Relaxed structures: Al0.875Ga0.125As/In0.5Ga0.5P on GaAs(110)

Each layer is strained to the substrate's lattice, and an alloy is one quasirandom cell.

A superlattice of the two layers (Al28As32Ga20In16P32), relaxed in r2SCAN:
128
Lattice="7.9917 0 0 0 11.302 0 0 0 32.0549" pbc="T T T"
Al 7.971 0.032 0.944
As 5.993 4.268 0.947
Al 4.012 5.726 0.946
Al 4.015 0.03 0.951
Al 7.973 5.734 0.983
As 2.003 9.94 0.985
As 5.988 9.9 0.978
As 1.996 4.353 1.064
As 3.996 1.465 2.952
As 7.991 1.458 2.951
Al 1.996 2.883 3.01
Al 5.995 2.882 2.972
As 4 7.11 2.973
As 7.986 7.113 3.007
Al 1.999 8.527 2.985
Al 5.991 8.522 2.997
Al 0.002 0.061 4.97
Ga 3.995 0.056 4.975
As 1.998 4.282 5.015
As 5.994 4.281 4.984
Al 3.997 5.697 4.976
Al 7.99 5.697 4.997
As 1.995 9.941 4.984
As 5.997 9.948 4.987
As 0 1.459 6.98
As 3.996 1.458 6.995
Al 1.999 2.87 7.009
Al 5.993 2.872 6.988
As 0.003 7.116 6.99
As 3.993 7.112 6.976
Al 2.001 8.534 6.988
Ga 5.991 8.532 6.993
Al -0.001 0.047 8.981
Al 3.997 0.046 9.002
As 2 4.288 9.005
As 5.992 4.284 8.992
Al 3.999 5.703 8.979
Al 7.989 5.701 8.987
As 1.998 9.937 8.995
As 5.994 9.935 9.011
As 3.997 1.467 11.007
As 7.99 1.465 10.976
Al 1.998 2.878 11.011
Al 5.994 2.879 11.004
As 0 7.104 10.989
As 3.996 7.108 10.979
Al 1.999 8.522 10.996
Al 5.993 8.52 11.018
Al 0.001 0.055 12.975
Ga 3.996 0.052 13.019
As 2.003 4.274 13.028
As 5.99 4.275 13.021
Al 3.998 5.689 12.972
Al 7.991 5.695 12.99
As 1.996 9.947 12.988
As 5.996 9.947 13.022
As 3.994 7.137 14.928
As 0.003 7.183 14.925
As 0 1.474 14.95
Al 2.017 2.84 15.028
Al 5.98 2.835 15.016
Ga 5.973 8.548 15.046
Al 2.02 8.554 14.998
As 4.003 1.396 15.075
P 1.997 4.134 16.978
P 5.993 4.091 16.99
In 7.969 5.638 17.021
P 2.097 9.843 16.961
In 4.015 5.636 17.064
P 5.892 9.773 17.079
Ga 4.011 11.206 17.061
In 7.972 11.227 17.061
P 7.884 7.132 19.049
P 3.997 1.135 19.094
In 2.041 2.724 19.074
In 5.956 2.719 19.12
In 2.028 8.484 19.106
Ga 5.955 8.479 19.098
P 0.004 1.255 19.208
P 4.099 7.022 19.187
P 2.109 4.313 21.043
Ga 4.035 5.667 21.122
In 7.957 5.664 21.101
P 5.989 9.833 21.079
Ga 4.025 11.195 21.119
Ga 7.952 11.208 21.127
P 5.884 4.194 21.189
P 1.993 9.944 21.186
P 7.883 1.362 22.981
In 2.03 2.733 23.018
Ga 5.953 2.722 23.043
P 3.998 7.125 22.988
Ga 2.033 8.493 23.046
Ga 5.964 8.479 23.046
P 4.098 1.252 23.076
P 0.004 7.236 23.077
P 5.99 4.065 24.976
P 2.105 9.837 24.976
Ga 4.032 11.184 25.037
P 1.992 4.181 25.074
In 4.03 5.651 25.065
In 7.95 5.655 25.05
P 5.89 9.733 25.074
In 7.96 11.205 25.063
P 3.999 1.121 27.072
In 2.042 2.718 27.119
In 5.958 2.713 27.118
P 7.882 7.132 27.095
In 2.033 8.481 27.121
Ga 5.958 8.474 27.107
P 0.005 1.238 27.223
P 4.107 7.017 27.212
P 2.109 4.319 29.069
In 7.96 5.662 29.14
P 5.993 9.823 29.078
Ga 4.027 11.189 29.107
P 5.894 4.194 29.179
Ga 4.039 5.667 29.157
P 1.995 9.925 29.211
Ga 7.956 11.202 29.157
P 4.094 1.312 31.021
P 7.889 1.348 31.038
In 2.013 2.765 31.047
Ga 5.973 2.754 31.045
Ga 5.983 8.459 31.032
P 4 7.099 31.061
Ga 2.016 8.47 31.073
P 0.003 7.174 31.166
